Relaxed crystal structures

Cr3Ru4Zn (Im-3m), relaxed in r2SCAN:
{"group": "Im-3m", "cell": {"a": 5.969}, "sites": [["Zn", "2a", 0, 0, 0], ["Cr", "6b", 0, 0.5, 0.5], ["Ru", "8c", 0.25, 0.25, 0.25]]}

MnFeRu2 (Pmm2), relaxed in r2SCAN:
{"group": "Pmm2", "cell": {"a": 4.251, "b": 2.791, "c": 4.392}, "sites": [["Mn", "1a", 0, 0, 0.333], ["Fe", "1c", 0.5, 0, 0.7153], ["Ru", "1b", 0, 0.5, 0.8361], ["Ru", "1d", 0.5, 0.5, 0.2099]]}

CrFe3Ru4 (P4/mmm), relaxed in r2SCAN:
{"group": "P4/mmm", "cell": {"a": 4.234, "c": 5.843}, "sites": [["Cr", "1a", 0, 0, 0], ["Fe", "1b", 0, 0, 0.5], ["Fe", "1c", 0.5, 0.5, 0], ["Fe", "1d", 0.5, 0.5, 0.5], ["Ru", "4i", 0, 0.5, 0.2498]]}

CrFe3Ru4 (Pmm2), no spin, relaxed in r2SCAN:
{"group": "Pmm2", "cell": {"a": 4.081, "b": 5.236, "c": 4.472}, "sites": [["Cr", "1a", 0, 0, 0.31], ["Fe", "1b", 0, 0.5, 0.3125], ["Fe", "1c", 0.5, 0, 0.6325], ["Fe", "1d", 0.5, 0.5, 0.6257], ["Ru", "2g", 0, 0.2531, 0.7866], ["Ru", "2h", 0.5, 0.2522, 0.1438]]}

V3CrRu6Zn2 (P-3m1), relaxed in r2SCAN:
{"group": "P-3m1", "cell": {"a": 4.211, "c": 10.343}, "sites": [["Cr", "1a", 0, 0, 0], ["V", "1b", 0, 0, 0.5], ["V", "2d", "1/3", "2/3", 0.8259], ["Zn", "2d", "1/3", "2/3", 0.3324], ["Ru", "2d", "1/3", "2/3", 0.0786], ["Ru", "2c", 0, 0, 0.245], ["Ru", "2d", "1/3", "2/3", 0.5835]]}

Co3Ru4Al (Im-3m), relaxed in r2SCAN:
{"group": "Im-3m", "cell": {"a": 5.922}, "sites": [["Al", "2a", 0, 0, 0], ["Co", "6b", 0, 0.5, 0.5], ["Ru", "8c", 0.25, 0.25, 0.25]]}

V3Co2Ru6Zn (P-3m1), relaxed in r2SCAN:
{"group": "P-3m1", "cell": {"a": 4.2, "c": 10.308}, "sites": [["Zn", "1a", 0, 0, 0], ["V", "1b", 0, 0, 0.5], ["V", "2d", "1/3", "2/3", 0.8366], ["Co", "2d", "1/3", "2/3", 0.3345], ["Ru", "2d", "1/3", "2/3", 0.0875], ["Ru", "2c", 0, 0, 0.2535], ["Ru", "2d", "1/3", "2/3", 0.5834]]}

MnFeRu2 (Ama2), relaxed in r2SCAN:
{"group": "Ama2", "cell": {"a": 4.287, "b": 9.317, "c": 5.262}, "sites": [["Mn", "4b", 0.25, 0.3328, 0], ["Fe", "4b", 0.25, 0.0773, 0.2364], ["Ru", "4b", 0.25, 0.8336, -0.0007], ["Ru", "4b", 0.25, 0.0834, 0.7477]]}

MnFeRu2 (Ama2), relaxed in PBEsol:
{"group": "Ama2", "cell": {"a": 4.099, "b": 9.05, "c": 5.169}, "sites": [["Mn", "4b", 0.25, 0.3354, 0], ["Fe", "4b", 0.25, 0.0777, 0.2592], ["Ru", "4b", 0.25, 0.8327, 0.0152], ["Ru", "4b", 0.25, 0.0852, 0.7511]]}
